Relaxed structures from a DFT study of Ge on Ga's site in free-standing monolayer GaSe

They can include metastable forms and reference structures, such as a clean host or a free molecule. Learned potentials proposed many of the starting structures, and made any amorphous part.

A slab (Ga71GeSe72, charge -1), relaxed in HSE06:
144
Lattice="22.6561 0 0 -11.328 19.6207 0 0 0 21" pbc="T T F"
Se -9.331 18.476 7.675
Se 9.331 18.476 7.674
Se 9.43 11.965 7.84
Se 13.226 11.964 7.84
Se -7.513 15.217 7.822
Se 7.513 15.217 7.822
Se 11.328 15.244 7.797
Se 7.528 2.186 7.927
Se 11.328 2.181 7.918
Se 15.128 2.186 7.927
Se 5.643 5.433 7.934
Se 9.431 5.439 7.911
Se 13.225 5.439 7.911
Se 17.013 5.433 7.934
Se -3.752 8.688 7.917
Se 3.752 8.688 7.917
Se 7.538 8.697 7.893
Se 11.328 8.698 7.877
Se 15.118 8.697 7.893
Se -5.641 11.96 7.867
Se -1.879 11.97 7.904
Se 1.879 11.97 7.904
Se 5.641 11.96 7.867
Se -3.759 15.253 7.873
Se 0 15.257 7.892
Se 3.759 15.253 7.873
Se -5.65 18.54 7.883
Se -1.886 18.537 7.902
Se 1.886 18.537 7.902
Se 5.65 18.54 7.883
Se 3.705 2.214 8.029
Se 18.951 2.215 8.028
Se 0 8.68 7.955
Se 0 2.049 8.064
Se -1.857 5.369 8.075
Se 1.857 5.369 8.075
Ga -9.415 16.363 8.909
Ga 9.416 16.363 8.909
Ga 11.328 6.528 9.05
Ga -5.646 9.792 9.042
Ga 5.646 9.792 9.042
Ga 9.436 9.799 9.018
Ga 13.22 9.799 9.018
Ga -7.54 13.059 8.996
Ga -3.773 13.073 9.031
Ga 0 13.077 9.05
Ga 3.773 13.073 9.031
Ga 7.54 13.059 8.996
Ga 11.328 13.075 8.966
Ga -5.663 16.344 9.004
Ga 5.663 16.344 9.004
Ga -1.888 16.35 9.041
Ga 1.888 16.35 9.041
Ga 11.328 19.245 8.996
Ga -7.587 19.586 9.018
Ga 7.587 19.586 9.018
Ga 5.64 3.264 9.113
Ga 9.428 3.263 9.068
Ga 13.228 3.263 9.068
Ga 17.016 3.265 9.113
Ga -3.765 6.52 9.114
Ga 3.765 6.52 9.114
Ga 7.536 6.525 9.065
Ga 15.12 6.525 9.065
Ga -1.882 9.795 9.08
Ga 1.882 9.795 9.08
Ga -3.781 19.619 9.06
Ga 0 19.618 9.061
Ga 3.781 19.619 9.06
Ga 0 6.527 9.187
Ga -1.787 3.181 9.301
Ga 1.787 3.181 9.301
Ga 11.328 13.085 11.419
Ga -9.46 16.393 11.366
Ga 9.461 16.394 11.366
Ga 7.535 0.002 11.515
Ga 11.328 -0.002 11.517
Ga 15.121 0.002 11.515
Ge 0.001 0.22 11.461
Ga 9.43 3.264 11.525
Ga 13.226 3.264 11.525
Ga 7.544 6.535 11.521
Ga 11.328 6.536 11.505
Ga 15.112 6.536 11.521
Ga -5.668 9.832 11.497
Ga -1.892 9.831 11.538
Ga 1.892 9.831 11.538
Ga 5.668 9.833 11.497
Ga 9.442 9.813 11.474
Ga 13.215 9.814 11.474
Ga -7.559 13.092 11.45
Ga -3.785 13.095 11.487
Ga 0 13.096 11.505
Ga 3.786 13.095 11.487
Ga 7.559 13.092 11.45
Ga -5.681 16.352 11.46
Ga -1.894 16.357 11.497
Ga 1.894 16.357 11.497
Ga 5.682 16.352 11.46
Ga -7.598 19.617 11.483
Ga 7.599 19.617 11.482
Ga 5.635 3.272 11.565
Ga 17.021 3.272 11.565
Ga -3.787 6.587 11.561
Ga 0 6.578 11.64
Ga 3.787 6.587 11.561
Ga -1.744 3.288 11.793
Ga 1.743 3.288 11.793
Se 11.328 15.276 12.525
Se 7.561 8.736 12.643
Se 11.328 8.728 12.634
Se 15.096 8.736 12.643
Se -5.684 12.017 12.633
Se 5.684 12.018 12.633
Se 9.451 12.003 12.599
Se 13.205 12.003 12.599
Se -7.586 15.272 12.573
Se -3.793 15.274 12.633
Se 3.793 15.274 12.633
Se 7.587 15.273 12.573
Se -9.494 18.507 12.585
Se -5.694 18.519 12.628
Se 5.694 18.519 12.628
Se 9.495 18.508 12.585
Se 3.773 2.143 12.705
Se 18.883 2.144 12.705
Se 7.551 2.173 12.685
Se 11.328 2.178 12.669
Se 15.106 2.173 12.685
Se 5.675 5.464 12.705
Se 9.444 5.453 12.666
Se 13.212 5.453 12.666
Se 16.981 5.464 12.705
Se -3.803 8.782 12.69
Se 0 8.796 12.726
Se 3.803 8.782 12.69
Se -1.898 12.028 12.659
Se 1.898 12.028 12.659
Se 0 15.277 12.651
Se -1.895 18.529 12.66
Se 1.895 18.529 12.66
Se -1.944 5.568 12.768
Se 1.943 5.568 12.768
Se 0 2.675 13.326

A slab (Ga71GeSe72, charge +1), relaxed in rev-vdW-DF2:
144
Lattice="22.7553 0 0 -11.3777 19.7067 0 0 0 21" pbc="T T F"
Se 0 2.22 8.117
Se 3.81 2.198 8.07
Se 7.593 2.19 8.104
Se 11.377 2.189 8.106
Se 15.162 2.19 8.104
Se 18.945 2.199 8.072
Se -1.899 5.486 8.088
Se 1.9 5.485 8.09
Se 5.694 5.479 8.102
Se 9.483 5.474 8.104
Se 13.272 5.475 8.104
Se 17.061 5.48 8.103
Se -3.794 8.762 8.106
Se 0.001 8.761 8.102
Se 3.795 8.761 8.104
Se 7.586 8.758 8.103
Se 11.378 8.756 8.103
Se 15.17 8.759 8.103
Se -5.688 12.042 8.106
Se -1.896 12.044 8.105
Se 1.896 12.043 8.104
Se 5.688 12.04 8.104
Se 9.479 12.036 8.101
Se 13.277 12.036 8.102
Se -7.577 15.32 8.09
Se -3.79 15.327 8.104
Se 0 15.327 8.106
Se 3.79 15.326 8.104
Se 7.578 15.319 8.089
Se 11.379 15.308 8.069
Se -9.455 18.597 8.117
Se -5.679 18.61 8.093
Se -1.894 18.612 8.108
Se 1.893 18.612 8.108
Se 5.676 18.609 8.089
Se 9.456 18.597 8.117
Ga 0 0.001 9.121
Ga 3.834 0.026 9.262
Ga 7.595 0.003 9.284
Ga 11.377 0.004 9.29
Ga 15.16 0.003 9.284
Ga 18.918 0.025 9.259
Ga 1.943 3.309 9.258
Ga 5.706 3.294 9.277
Ga 9.488 3.289 9.288
Ga 13.266 3.289 9.287
Ga 17.048 3.295 9.277
Ga 20.813 3.311 9.259
Ga 0 6.576 9.276
Ga 3.802 6.577 9.281
Ga 7.593 6.572 9.286
Ga 11.378 6.569 9.287
Ga 15.162 6.573 9.286
Ga 18.955 6.577 9.282
Ga 9.483 9.844 9.285
Ga 13.273 9.845 9.285
Ga -1.897 9.857 9.285
Ga 1.898 9.856 9.285
Ga 5.693 9.851 9.286
Ga 17.063 9.852 9.287
Ga -3.79 13.136 9.286
Ga 0 13.138 9.287
Ga 3.791 13.135 9.286
Ga 7.583 13.127 9.281
Ga 11.378 13.117 9.275
Ga 15.173 13.128 9.282
Ga -5.683 16.419 9.278
Ga -1.893 16.421 9.287
Ga 1.893 16.421 9.287
Ga 5.683 16.419 9.277
Ga 9.484 16.37 9.257
Ga 13.273 16.372 9.258
Ge 0.003 -0.002 11.654
Ga 3.841 0.039 11.713
Ga 7.591 0.005 11.744
Ga 11.377 0.004 11.749
Ga 15.164 0.005 11.745
Ga 18.914 0.036 11.711
Ga 1.954 3.303 11.709
Ga 5.708 3.295 11.738
Ga 9.488 3.289 11.746
Ga 13.266 3.289 11.746
Ga 17.046 3.296 11.739
Ga 20.803 3.308 11.711
Ga 0 6.573 11.734
Ga 3.8 6.571 11.742
Ga 7.593 6.572 11.744
Ga 11.378 6.569 11.746
Ga 15.162 6.573 11.745
Ga 18.956 6.571 11.743
Ga 9.482 9.844 11.743
Ga 13.273 9.845 11.744
Ga -1.897 9.855 11.744
Ga 1.898 9.854 11.743
Ga 5.693 9.851 11.745
Ga 17.063 9.852 11.746
Ga -3.792 13.137 11.744
Ga 0 13.138 11.745
Ga 3.793 13.136 11.744
Ga 7.587 13.13 11.742
Ga 11.378 13.115 11.736
Ga 15.169 13.131 11.743
Ga -5.686 16.42 11.735
Ga -1.895 16.422 11.746
Ga 1.895 16.422 11.745
Ga 5.687 16.421 11.734
Ga 9.491 16.36 11.708
Ga 13.265 16.358 11.71
Se 0 2.148 12.835
Se -9.517 18.631 12.837
Se 9.518 18.632 12.834
Se 3.801 2.195 12.929
Se 7.586 2.191 12.925
Se 11.377 2.191 12.931
Se 15.167 2.191 12.925
Se 18.954 2.194 12.925
Se -1.888 5.462 12.922
Se 1.89 5.46 12.917
Se 5.692 5.475 12.923
Se 9.482 5.475 12.929
Se 13.273 5.475 12.928
Se 17.064 5.476 12.923
Se -3.791 8.756 12.925
Se 0.001 8.752 12.921
Se 3.792 8.755 12.924
Se 7.586 8.758 12.928
Se 11.378 8.758 12.927
Se 15.169 8.759 12.929
Se -5.691 12.047 12.925
Se -1.897 12.043 12.926
Se 1.897 12.042 12.926
Se 5.692 12.045 12.925
Se 9.482 12.04 12.921
Se 13.273 12.041 12.922
Se -7.593 15.34 12.921
Se -3.799 15.331 12.923
Se 0 15.328 12.927
Se 3.8 15.33 12.922
Se 7.594 15.339 12.92
Se 11.377 15.316 12.925
Se -5.704 18.611 12.921
Se -1.901 18.612 12.928
Se 1.9 18.612 12.927
Se 5.703 18.611 12.923

A slab (Ga71GeSe72, net moment 1 μB), relaxed in rev-vdW-DF2:
144
Lattice="22.7553 0 0 -11.3777 19.7067 0 0 0 21" pbc="T T F"
Se -9.443 18.589 8.031
Se 9.442 18.589 8.031
Se 0 2.22 8.054
Se 3.789 2.19 8.082
Se 7.585 2.191 8.069
Se 11.378 2.189 8.071
Se 15.171 2.191 8.07
Se 18.966 2.19 8.081
Se -1.897 5.476 8.077
Se 1.898 5.475 8.077
Se 5.69 5.472 8.069
Se 9.482 5.473 8.068
Se 13.274 5.473 8.068
Se 17.065 5.472 8.069
Se -3.792 8.76 8.066
Se 0 8.758 8.072
Se 3.792 8.76 8.066
Se 7.585 8.757 8.068
Se 11.378 8.756 8.066
Se 15.171 8.757 8.068
Se -5.686 12.04 8.065
Se -1.896 12.043 8.069
Se 1.896 12.043 8.068
Se 5.686 12.04 8.064
Se 9.482 12.039 8.065
Se 13.274 12.039 8.065
Se -7.581 15.32 8.068
Se -3.791 15.327 8.069
Se 0 15.328 8.069
Se 3.791 15.327 8.069
Se 7.581 15.32 8.067
Se 11.378 15.326 8.071
Se -5.684 18.612 8.073
Se -1.894 18.611 8.068
Se 1.894 18.611 8.068
Se 5.683 18.612 8.072
Ga 11.378 -0.001 9.249
Ga 9.482 3.285 9.248
Ga 13.274 3.285 9.249
Ga -3.797 6.574 9.25
Ga 3.797 6.574 9.25
Ga 7.586 6.567 9.248
Ga 11.378 6.567 9.247
Ga 15.169 6.567 9.248
Ga -5.688 9.853 9.247
Ga -1.898 9.854 9.248
Ga 1.898 9.854 9.248
Ga 5.688 9.853 9.246
Ga 9.482 9.85 9.245
Ga 13.273 9.85 9.246
Ga -7.583 13.13 9.247
Ga -3.793 13.136 9.247
Ga 0 13.138 9.248
Ga 3.793 13.136 9.247
Ga 7.583 13.13 9.246
Ga 11.378 13.131 9.244
Ga -9.474 16.421 9.236
Ga -5.687 16.42 9.248
Ga -1.895 16.423 9.249
Ga 1.895 16.423 9.249
Ga 5.687 16.42 9.247
Ga 9.474 16.42 9.236
Ga -7.583 19.699 9.244
Ga 7.583 19.7 9.243
Ga 11.377 19.689 9.188
Ga 7.591 0.001 9.251
Ga 15.164 0.001 9.25
Ga -1.892 3.288 9.255
Ga 1.892 3.289 9.255
Ga 5.692 3.286 9.252
Ga 17.063 3.286 9.252
Ga 0 6.571 9.253
Ga 7.593 0 11.709
Ga 11.378 -0.001 11.708
Ga 15.163 0 11.709
Ga -1.905 3.31 11.715
Ga 1.906 3.311 11.715
Ga 5.695 3.288 11.709
Ga 9.482 3.285 11.707
Ga 13.274 3.285 11.707
Ga 17.061 3.288 11.71
Ga -3.799 6.582 11.709
Ga 0 6.575 11.711
Ga 3.799 6.582 11.709
Ga 7.587 6.568 11.706
Ga 11.378 6.568 11.706
Ga 15.168 6.568 11.706
Ga 13.273 9.85 11.704
Ga -5.689 9.855 11.705
Ga -1.899 9.856 11.707
Ga 1.899 9.856 11.706
Ga 5.689 9.855 11.705
Ga 9.482 9.85 11.704
Ga -7.581 13.129 11.706
Ga -3.793 13.137 11.705
Ga 0 13.139 11.706
Ga 3.793 13.137 11.705
Ga 7.581 13.129 11.705
Ga 11.378 13.127 11.702
Ga -5.688 16.42 11.705
Ga -1.895 16.423 11.707
Ga 1.895 16.423 11.707
Ga 5.688 16.419 11.705
Ga 9.475 16.404 11.694
Ga 13.28 16.405 11.696
Ga -7.572 19.704 11.704
Ga 7.572 19.704 11.703
Ge -0.001 0.026 11.817
Se 3.793 2.188 12.884
Se 7.587 2.191 12.889
Se 11.378 2.189 12.885
Se 15.168 2.191 12.889
Se 18.963 2.188 12.884
Se -1.904 5.492 12.891
Se 1.905 5.492 12.891
Se 5.692 5.477 12.888
Se 9.482 5.474 12.886
Se 13.273 5.474 12.886
Se 17.064 5.477 12.888
Se -3.796 8.768 12.889
Se 0 8.765 12.887
Se 3.796 8.768 12.889
Se 7.585 8.758 12.883
Se 11.378 8.757 12.884
Se 15.17 8.758 12.883
Se -5.686 12.04 12.887
Se -1.896 12.045 12.885
Se 1.896 12.045 12.885
Se 5.686 12.04 12.887
Se 9.482 12.038 12.884
Se 13.274 12.038 12.884
Se -7.583 15.319 12.883
Se -3.793 15.327 12.885
Se 0 15.328 12.885
Se 3.793 15.327 12.884
Se 7.583 15.319 12.882
Se 11.378 15.322 12.876
Se -9.413 18.563 12.94
Se -5.683 18.61 12.886
Se -1.892 18.611 12.89
Se 1.892 18.61 12.89
Se 5.684 18.61 12.885
Se 9.414 18.563 12.937
Se 0.001 2.318 12.969

A slab (Ga71GeSe72, charge -1), relaxed in rev-vdW-DF2:
144
Lattice="22.7553 0 0 -11.3777 19.7067 0 0 0 21" pbc="T T F"
Se -0.018 2.337 7.685
Se -9.363 18.522 7.684
Se 3.797 2.192 7.857
Se 7.607 2.191 7.891
Se 11.401 2.188 7.944
Se -1.916 5.489 7.932
Se 1.914 5.533 7.874
Se 5.701 5.493 7.891
Se 9.497 5.483 7.929
Se -3.8 8.762 7.949
Se -0.002 8.782 7.921
Se 3.808 8.795 7.919
Se 7.595 8.779 7.944
Se -5.69 12.036 7.949
Se -1.892 12.046 7.942
Se -7.582 15.303 7.932
Se -3.773 15.315 7.921
Se -5.629 18.598 7.874
Se -1.857 18.607 7.92
Se 15.192 2.182 7.979
Se 13.284 5.472 7.959
Se 17.07 5.456 7.97
Se 11.381 8.769 7.959
Se 15.169 8.758 7.966
Se 1.911 12.062 7.953
Se 5.706 12.079 7.966
Se 9.486 12.065 7.979
Se 13.26 12.055 7.97
Se 0.023 15.331 7.953
Se 3.827 15.347 7.999
Se 1.936 18.609 7.966
Se 18.967 2.126 8.057
Se 7.638 15.391 8.097
Se 11.325 15.363 8.056
Se 5.77 18.626 8.097
Se 9.612 18.687 8.117
Ga 1.849 3.294 8.974
Ga 5.686 3.283 9.043
Ga -7.601 19.661 8.975
Ga 0.375 0.216 9.107
Ga -1.836 3.27 9.075
Ga 9.487 3.284 9.096
Ga 13.291 3.278 9.139
Ga -3.79 6.571 9.131
Ga 0.003 6.577 9.076
Ga 3.802 6.59 9.074
Ga 7.587 6.573 9.095
Ga 11.384 6.572 9.125
Ga 15.18 6.563 9.141
Ga -5.686 9.855 9.135
Ga -1.896 9.855 9.117
Ga 1.901 9.861 9.107
Ga 5.696 9.877 9.119
Ga 9.485 9.871 9.138
Ga 13.274 9.865 9.141
Ga -7.583 13.139 9.131
Ga -3.791 13.137 9.117
Ga 0.005 13.141 9.125
Ga -5.68 16.421 9.076
Ga -1.888 16.423 9.107
Ga -9.464 16.481 9.075
Ga -3.77 19.704 9.074
Ga 0.024 19.7 9.119
Ga 15.198 0.001 9.181
Ga 17.083 3.272 9.177
Ga 3.804 13.151 9.152
Ga 7.6 13.161 9.18
Ga 11.375 13.158 9.176
Ga 1.913 16.426 9.152
Ga 5.706 16.432 9.24
Ga 9.513 16.548 9.329
Ga 7.71 19.671 9.329
Ga 1.852 3.235 11.439
Ga -7.652 19.693 11.439
Ga 7.568 -0.002 11.53
Ga -1.866 3.25 11.547
Ga 5.68 3.279 11.497
Ga 0.006 6.556 11.533
Ga 3.783 6.556 11.529
Ga -5.697 16.434 11.534
Ga -9.497 16.466 11.546
Ga 9.473 3.281 11.553
Ga 13.278 3.28 11.597
Ga 17.074 3.265 11.631
Ga 7.578 6.563 11.553
Ga 11.378 6.569 11.582
Ga 15.177 6.563 11.6
Ga 18.964 6.558 11.588
Ga -1.899 9.845 11.575
Ga 1.89 9.84 11.566
Ga 5.672 9.839 11.576
Ga -5.687 9.854 11.593
Ga 9.479 9.859 11.597
Ga 13.272 9.862 11.599
Ga -3.801 13.14 11.575
Ga -0.011 13.131 11.583
Ga 3.78 13.126 11.611
Ga 7.557 13.11 11.633
Ga 15.161 13.145 11.588
Ga 11.365 13.153 11.63
Ga -1.911 16.423 11.566
Ga 1.879 16.417 11.611
Ge 11.166 19.588 11.624
Ga -0.021 19.699 11.576
Ga 3.755 19.696 11.633
Ga 5.662 16.407 11.696
Ga 9.405 16.499 11.813
Ga 7.614 19.601 11.813
Se 3.769 2.176 12.62
Se 0.033 2.182 12.737
Se 7.563 2.191 12.706
Se 11.359 2.189 12.748
Se 1.897 5.432 12.67
Se -1.877 5.456 12.723
Se 5.678 5.455 12.706
Se 9.471 5.468 12.739
Se -0.002 8.738 12.737
Se 3.779 8.729 12.738
Se 7.575 8.742 12.748
Se -3.811 15.336 12.737
Se -7.592 15.354 12.723
Se -9.475 18.644 12.737
Se -5.726 18.634 12.67
Se -1.929 18.615 12.738
Se 15.154 2.192 12.803
Se 18.993 2.207 12.793
Se 13.268 5.475 12.768
Se 17.07 5.476 12.786
Se -3.788 8.755 12.764
Se 11.375 8.753 12.768
Se 15.171 8.759 12.771
Se -5.691 12.049 12.764
Se -1.908 12.036 12.754
Se 1.874 12.02 12.762
Se 5.656 11.996 12.789
Se 9.476 12.027 12.803
Se 13.277 12.044 12.786
Se -0.031 15.32 12.762
Se 3.74 15.297 12.82
Se 11.408 15.343 12.793
Se 1.839 18.607 12.79
Se 7.523 15.239 12.863
Se 5.582 18.602 12.863
Se 9.128 18.407 13.316
